Relaxed crystal structures

Pd3Se8 (R-3), relaxed in r2SCAN+rVV10:
{"group": "R-3", "cell": {"a": 8.824, "c": 10.317}, "sites": [["Pd", "9d", 0.5, 0, 0.5], ["Se", "6c", 0, 0, 0.1135], ["Se", "18f", 0.0225, 0.262, 0.3734]]}

Pd3S8 (R-3), relaxed in r2SCAN+rVV10:
{"group": "R-3", "cell": {"a": 8.359, "c": 9.827}, "sites": [["Pd", "9d", 0.5, 0, 0.5], ["S", "6c", 0, 0, 0.1016], ["S", "18f", 0.0356, 0.2688, 0.369]]}

Pt3Te8 (R-3), relaxed in r2SCAN+rVV10:
{"group": "R-3", "cell": {"a": 9.381, "c": 10.864}, "sites": [["Pt", "9d", 0.5, 0, 0.5], ["Te", "6c", 0, 0, 0.1382], ["Te", "18f", 0.0042, 0.2466, 0.6091]]}

Ir3S8 (R-3), relaxed in r2SCAN+rVV10:
{"group": "R-3", "cell": {"a": 7.965, "c": 9.913}, "sites": [["Ir", "9d", 0.5, 0, 0.5], ["S", "6c", 0, 0, 0.1287], ["S", "18f", 0.0204, 0.2627, 0.3686]]}

Ni3Se8 (R-3), relaxed in r2SCAN+rVV10:
{"group": "R-3", "cell": {"a": 8.459, "c": 10.098}, "sites": [["Ni", "9d", 0.5, 0, 0.5], ["Se", "6c", 0, 0, 0.1182], ["Se", "18f", 0.0148, 0.2594, 0.3721]]}

Ni3Se8 (R-3), relaxed in PBEsol:
{"group": "R-3", "cell": {"a": 8.245, "c": 9.943}, "sites": [["Ni", "9d", 0.5, 0, 0.5], ["Se", "6c", 0, 0, 0.1313], ["Se", "18f", 0.0043, 0.2538, 0.3741]]}

Ni3S8 (R-3), relaxed in r2SCAN+rVV10:
{"group": "R-3", "cell": {"a": 7.965, "c": 9.577}, "sites": [["Ni", "9d", 0.5, 0, 0.5], ["S", "6c", 0, 0, 0.108], ["S", "18f", 0.0276, 0.2656, 0.3685]]}

Rh3Se8 (R-3), relaxed in r2SCAN+rVV10:
{"group": "R-3", "cell": {"a": 8.525, "c": 10.232}, "sites": [["Rh", "9d", 0.5, 0, 0.5], ["Se", "6c", 0, 0, 0.1208], ["Se", "18f", 0.0137, 0.2572, 0.374]]}

Ir3Se8 (R-3), relaxed in r2SCAN+rVV10:
{"group": "R-3", "cell": {"a": 8.474, "c": 10.337}, "sites": [["Ir", "9d", 0.5, 0, 0.5], ["Se", "6c", 0, 0, 0.1266], ["Se", "18f", 0.0096, 0.2552, 0.3744]]}

Os3Te8 (R-3), relaxed in r2SCAN+rVV10:
{"group": "R-3", "cell": {"a": 9.254, "c": 10.941}, "sites": [["Os", "9d", 0.5, 0, 0.5], ["Te", "6c", 0, 0, 0.1294], ["Te", "18f", -0.0012, 0.2562, 0.6234]]}

Ir2OsTe8 (P-1), relaxed in r2SCAN+rVV10:
{"group": "P-1", "cell": {"a": 6.448, "b": 6.438, "c": 6.468, "alpha": 90.19, "beta": 89.95, "gamma": 90.13}, "sites": [["Os", "1b", 0, 0, 0.5], ["Ir", "1c", 0, 0.5, 0], ["Ir", "1d", 0.5, 0, 0], ["Te", "2i", 0.1268, 0.1273, 0.132], ["Te", "2i", 0.6273, 0.8759, 0.3727], ["Te", "2i", 0.3731, 0.624, 0.8729], ["Te", "2i", 0.8729, 0.372, 0.6227]]}
